Relaxed crystal structures

La2Pd2BiSb (P3m1), relaxed in r2SCAN:
{"group": "P3m1", "cell": {"a": 4.685, "c": 8.208}, "sites": [["La", "1a", 0, 0, 0.005], ["La", "1a", 0, 0, 0.4992], ["Pd", "1b", "1/3", "2/3", 0.285], ["Sb", "1c", "2/3", "1/3", 0.2414], ["Pd", "1c", "2/3", "1/3", 0.7972], ["Bi", "1b", "1/3", "2/3", 0.737]]}

La4Pd5Bi4 (P-43m), relaxed in r2SCAN:
{"group": "P-43m", "cell": {"a": 6.976}, "sites": [["La", "4e", 0.2549, 0.2549, 0.2549], ["Bi", "4e", 0.7534, 0.7534, 0.7534], ["Pd", "1a", 0, 0, 0], ["Pd", "1b", 0.5, 0.5, 0.5], ["Pd", "3d", 0.5, 0, 0]]}

La6Pd7Bi6 (C222), relaxed in r2SCAN:
{"group": "C222", "cell": {"a": 6.959, "b": 20.865, "c": 6.961}, "sites": [["La", "8l", 0.2561, 0.0848, 0.2562], ["La", "4k", 0.25, 0.25, 0.7516], ["Bi", "8l", 0.2477, 0.0833, 0.7523], ["Bi", "4k", 0.25, 0.25, 0.2485], ["Pd", "2a", 0, 0, 0], ["Pd", "2b", 0, 0.5, 0], ["Pd", "2d", 0, 0, 0.5], ["Pd", "4g", 0, 0.1676, 0], ["Pd", "4h", 0, 0.3282, 0.5]]}

La3Pd3Bi2Sb (Cmc21), no spin, relaxed in r2SCAN:
{"group": "Cmc2_1", "cell": {"a": 14.127, "b": 8.149, "c": 8.181}, "sites": [["La", "4a", 0, -0.0058, 0], ["La", "8b", 0.3379, 0.0033, -0.0002], ["Pd", "4a", 0, 0.3413, 0.2826], ["Pd", "8b", 0.3376, 0.3289, 0.3008], ["Sb", "4a", 0, 0.6689, 0.2407], ["Bi", "8b", 0.332, 0.6653, 0.2325]]}

La6Pd7Bi6 (Cm), no spin, relaxed in r2SCAN:
{"group": "Cm", "cell": {"a": 8.513, "b": 14.761, "c": 8.523, "beta": 109.34}, "sites": [["Pd", "2a", 0, 0, 0], ["La", "2a", 0.8666, 0, 0.6056], ["La", "4b", 0.8677, 0.3341, 0.6146], ["La", "2a", 0.3771, 0, 0.1159], ["La", "4b", 0.3647, 0.3293, 0.1128], ["Bi", "2a", 0.12, 0, 0.3645], ["Bi", "4b", 0.118, 0.3326, 0.3631], ["Bi", "2a", 0.6209, 0, 0.8611], ["Bi", "4b", 0.6157, 0.3339, 0.8624], ["Pd", "2a", 0.2425, 0, 0.7447], ["Pd", "4b", 0.2414, 0.3342, 0.7313], ["Pd", "2a", 0.7459, 0, 0.2346], ["Pd", "4b", 0.744, 0.3339, 0.2432]]}

La6Pd7Bi6 (Cm), relaxed in r2SCAN:
{"group": "Cm", "cell": {"a": 8.513, "b": 14.761, "c": 8.523, "beta": 109.34}, "sites": [["Pd", "2a", 0, 0, 0], ["La", "2a", 0.8666, 0, 0.6056], ["La", "4b", 0.8677, 0.3341, 0.6146], ["La", "2a", 0.3771, 0, 0.1159], ["La", "4b", 0.3647, 0.3293, 0.1128], ["Bi", "2a", 0.12, 0, 0.3645], ["Bi", "4b", 0.118, 0.3326, 0.3631], ["Bi", "2a", 0.6209, 0, 0.8611], ["Bi", "4b", 0.6157, 0.3339, 0.8624], ["Pd", "2a", 0.2425, 0, 0.7447], ["Pd", "4b", 0.2414, 0.3342, 0.7313], ["Pd", "2a", 0.7459, 0, 0.2346], ["Pd", "4b", 0.744, 0.3339, 0.2432]]}
